Relaxed crystal structures

LiVO3 (R-3), relaxed in r2SCAN:
{"group": "R-3", "cell": {"a": 4.889, "c": 13.999}, "sites": [["Li", "6c", 0, 0, 0.1448], ["V", "6c", 0, 0, 0.3592], ["O", "18f", 0.0048, 0.3723, 0.9236]]}

CuVO3 (R-3), relaxed in r2SCANh:
{"group": "R-3", "cell": {"a": 4.92, "c": 14.162}, "sites": [["Cu", "6c", 0, 0, 0.1405], ["V", "6c", 0, 0, 0.3557], ["O", "18f", 0.0059, 0.372, 0.9248]]}
